Relaxed surfaces of SnTe9Li7Cu3Na4 (C2221)

Miller indices refer to the conventional cell with roughly a = 59.4 Å, b = 6.5 Å, c = 6.4 Å. A slab's termination, or an adsorbate's site, needn't be the most stable one. Unless it was free, the lattice is the bulk crystal's, which may come from another functional.

A (100) slab (6 Cu, 14 Li, 8 Na, 2 Sn and 18 Te atoms), relaxed in r2SCAN with the first 28 atoms held:
48
Lattice="6.329 0 0 0 6.3599 0 0 0 42.2907" pbc="T T F"
Na 1.579 1.593 12.09
Na 4.749 4.767 12.09
Na 4.744 1.587 14.485
Na 1.585 4.773 14.485
Te 1.574 1.598 15.271
Te 4.755 4.762 15.271
Cu 3.164 0 16.775
Cu 0 3.18 16.798
Li 0 0 16.866
Li 3.164 3.18 16.863
Te 4.723 1.573 18.365
Te 1.606 4.787 18.365
Li 0 3.18 19.935
Li 3.164 0 19.955
Li 0 0 20.075
Li 3.164 3.18 20.118
Te 1.558 1.58 21.646
Te 4.771 4.78 21.646
Sn 0 3.18 23.264
Te 4.747 1.4 24.683
Te 1.582 4.959 24.683
Sn 3.164 3.18 26.102
Te 1.606 1.58 27.72
Te 4.723 4.78 27.72
Li 0 3.18 29.248
Li 3.164 0 29.291
Li 0 0 29.411
Li 3.164 3.18 29.431
Na 4.746 1.59 7.557
Na 1.583 4.77 7.557
Te 1.582 1.59 8.166
Te 4.747 4.77 8.166
Cu 0 0 9.763
Li 3.164 0 9.764
Li 0 3.18 9.764
Cu 3.164 3.18 9.764
Te 4.746 1.589 11.321
Te 1.583 4.771 11.321
Te 4.771 1.572 31
Te 1.558 4.787 31
Li 3.164 0 32.493
Li 0 3.18 32.496
Cu 0 0 32.586
Cu 3.164 3.18 32.565
Te 1.592 1.598 34.124
Te 4.737 4.762 34.124
Na 4.752 1.586 34.756
Na 1.577 4.774 34.756

A (510) slab (12 Cu, 28 Li, 16 Na, 4 Sn and 36 Te atoms), relaxed in r2SCAN with the first 38 atoms held:
96
Lattice="6.329 0 0 0 33.8344 0 0 0 26.1123" pbc="T T F"
Sn 3.164 32.582 10.916
Te 1.583 15.538 10.984
Li 3.164 25.44 11.116
Cu 0 25.36 11.159
Na 4.749 14.85 11.347
Te 4.723 7.81 11.475
Cu 0 17.664 11.653
Li 3.164 17.665 11.653
Te 1.582 0.836 11.82
Te 4.77 27.503 11.799
Na 4.744 20.476 11.954
Cu 0 9.949 12.158
Li 3.164 9.892 12.188
Te 1.581 19.791 12.323
Li 0 29.805 12.395
Na 1.585 12.739 12.477
Li 3.164 29.643 12.481
Te 4.755 12.04 12.837
Te 1.558 4.918 13.024
Te 4.723 31.905 13.088
Te 1.59 24.783 13.276
Li 0 7.18 13.632
Na 4.75 24.084 13.635
Li 3.164 7.019 13.718
Te 4.746 17.032 13.79
Li 0 26.932 13.924
Cu 3.164 26.874 13.955
Na 1.579 16.347 14.158
Te 4.747 2.152 14.292
Te 1.606 9.321 14.313
Li 0 19.158 14.46
Cu 3.164 19.159 14.46
Te 1.559 29.013 14.637
Na 1.585 21.973 14.766
Li 0 11.383 14.996
Cu 3.164 11.464 14.954
Te 4.748 21.285 15.128
Sn 0 4.241 15.196
Te 1.205 1.93 7.132
Te 1.64 21.838 7.697
Li 6.304 4.218 8
Na 4.731 21.191 7.974
Te 4.615 14.089 8.189
Li 2.857 3.643 8.367
Li 0.115 23.959 8.364
Na 1.543 13.393 8.496
Te 1.758 6.245 8.65
Te 4.699 33.006 8.681
Cu 2.831 23.763 8.841
Li 6.151 16.141 8.893
Te 1.615 26.052 8.961
Na 1.647 19.187 9.204
Cu 3.483 16.118 9.283
Li 0.098 8.247 9.354
Sn 0.063 1.228 9.489
Te 4.795 18.356 9.497
Na 4.631 11.44 9.741
Li 3.166 28.142 9.671
Li 0.209 28.018 9.892
Cu 2.679 8.239 9.976
Te 1.472 10.511 10.01
Te 4.806 3.408 10.186
Te 1.67 30.347 10.184
Te 4.769 23.305 10.49
Li 0.087 5.522 10.811
Li 3.216 5.573 10.83
Na 1.484 22.509 10.925
Na 4.649 14.314 15.188
Li 0.051 31.251 15.282
Li 3.252 31.302 15.301
Te 1.604 13.518 15.622
Te 4.834 6.476 15.928
Te 1.641 33.415 15.926
Te 4.637 26.312 16.103
Cu 5.844 28.584 16.136
Li 3.373 8.805 16.221
Li 0.002 8.681 16.441
Na 1.467 25.383 16.372
Sn 3.228 1.761 16.623
Te 1.63 18.468 16.615
Cu 0.319 20.705 16.83
Li 3.263 28.577 16.759
Na 4.811 17.636 16.909
Te 4.779 10.772 17.151
Li 2.987 20.682 17.219
Cu 5.996 13.06 17.271
Te 1.535 3.817 17.431
Te 4.923 30.578 17.462
Na 4.707 23.43 17.616
Li 3.28 12.864 17.748
Li 6.022 33.18 17.746
Te 1.451 22.734 17.923
Na 1.567 15.632 18.139
Li 3.14 32.605 18.112
Te 4.805 14.985 18.415
Te 4.37 1.058 18.98

A (710) slab (18 Cu, 42 Li, 24 Na, 6 Sn and 54 Te atoms), relaxed in r2SCAN:
144
Lattice="6.329 0 0 0 37.2486 0 0 0 31.2137" pbc="T T F"
Te 1.122 1.659 6.779
Li 6.26 4.019 7.534
Li 2.787 3.381 8.015
Te 1.784 6.004 8.079
Li 0.138 8.039 8.541
Na 4.593 10.849 8.743
Te 4.641 36.183 8.671
Te 1.439 10.381 8.974
Sn 6.302 1.103 9.164
Cu 2.658 8.143 9.22
Te 1.479 15.412 9.195
Na 4.856 20.277 9.412
Li 2.962 17.562 9.487
Te 1.675 19.876 9.635
Na 4.746 14.897 9.691
Te 1.699 24.919 9.727
Te 4.785 3.35 9.787
Cu 0.407 17.629 9.926
Li 0.177 27.128 9.978
Te 1.678 29.304 10.128
Li 0.073 5.514 10.272
Li 3.222 5.58 10.342
Na 4.781 24.381 10.253
Cu 2.881 27.025 10.496
Li 3.23 31.484 10.514
Te 1.707 33.735 10.58
Te 4.749 7.897 10.676
Li 0.257 31.383 10.776
Na 1.532 12.952 11.003
Sn 3.139 36.091 10.972
Cu 0.041 10.14 11.243
Li 3.07 10.047 11.257
Te 1.494 0.989 11.498
Te 4.705 12.25 11.551
Te 4.752 17.433 11.585
Na 1.654 22.467 11.564
Li 0.165 19.582 11.939
Cu 3.107 19.589 11.929
Na 1.668 16.585 12.248
Te 4.812 21.754 12.153
Te 4.834 26.894 12.187
Cu 0.197 28.991 12.369
Li 3.141 29.063 12.405
Te 1.501 5.285 12.573
Te 4.804 31.215 12.723
Na 1.544 26.069 12.776
Li 0.028 33.618 12.837
Li 6.297 7.597 12.947
Li 3.138 7.412 13.048
Li 3.193 33.431 13.01
Te 4.703 35.778 13.226
Te 1.589 9.761 13.451
Na 4.765 14.812 13.553
Cu 3.151 11.974 13.741
Li 6.302 11.904 13.781
Te 4.717 2.767 14.118
Te 1.577 14.11 14.106
Na 4.784 24.292 14.128
Te 1.634 19.218 14.161
Li 3.2 21.449 14.339
Cu 0.054 21.453 14.358
Na 4.8 18.639 14.59
Te 1.629 23.639 14.666
Te 1.624 28.785 14.679
Sn 6.308 4.907 14.831
Li 0.04 31.017 14.912
Cu 3.15 30.967 14.969
Na 4.789 28.171 15.103
Te 4.746 7.143 15.237
Te 1.557 33.216 15.24
Li 6.313 35.431 15.544
Li 3.151 35.534 15.474
Li 6.316 9.315 15.74
Li 3.149 9.419 15.669
Te 1.581 0.458 15.977
Te 4.722 11.634 15.973
Na 1.625 16.679 16.111
Cu 6.315 13.883 16.245
Li 3.205 13.833 16.302
Sn 3.143 2.694 16.383
Te 4.789 16.065 16.535
Te 4.793 21.211 16.548
Na 1.635 26.211 16.624
Li 0.036 23.401 16.874
Cu 3.219 23.397 16.856
Te 1.553 4.834 17.096
Na 1.619 20.558 17.086
Te 4.799 25.632 17.053
Te 4.742 30.74 17.108
Li 3.137 32.946 17.433
Cu 6.316 32.876 17.472
Na 1.601 30.038 17.66
Te 4.753 35.089 17.762
Te 1.539 9.072 17.988
Li 6.302 0.189 18.165
Li 0.028 11.419 18.204
Li 3.132 0.005 18.267
Li 3.193 11.232 18.377
Na 4.708 18.781 18.437
Te 1.639 13.635 18.491
Te 4.666 2.317 18.64
Li 6.305 15.787 18.808
Cu 3.361 15.859 18.844
Te 1.67 17.956 19.027
Na 4.833 28.264 18.966
Te 1.648 23.096 19.061
Li 3.329 25.268 19.274
Cu 6.272 25.26 19.284
Na 4.819 22.382 19.65
Te 1.587 27.417 19.628
Te 4.659 6.612 19.715
Te 1.541 32.6 19.662
Cu 3.206 34.71 19.971
Li 6.234 34.803 19.956
Sn 6.304 8.759 20.241
Na 4.696 31.897 20.21
Li 3.422 13.467 20.438
Te 1.585 36.953 20.538
Te 4.872 11.115 20.634
Li 0.066 13.366 20.699
Cu 6.046 17.825 20.718
Li 0.058 2.022 20.872
Li 3.237 2.087 20.942
Na 1.617 20.469 20.961
Te 4.843 15.546 21.086
Li 3.341 17.722 21.235
Cu 3.571 27.221 21.288
Te 1.621 4.251 21.427
Te 4.863 19.931 21.486
Na 1.582 29.953 21.523
Te 4.84 24.974 21.579
Li 6.126 27.288 21.726
Na 1.692 24.573 21.802
Te 4.644 29.437 22.019
Cu 5.823 36.707 21.994
Sn 3.137 6.498 22.05
Te 4.603 34.469 22.24
Te 1.476 8.667 22.543
Na 1.428 34.001 22.47
Li 3.303 36.811 22.673
Te 4.948 1.597 23.135
Li 5.952 4.22 23.199
Li 3.096 3.582 23.68
Te 4.286 5.942 24.434
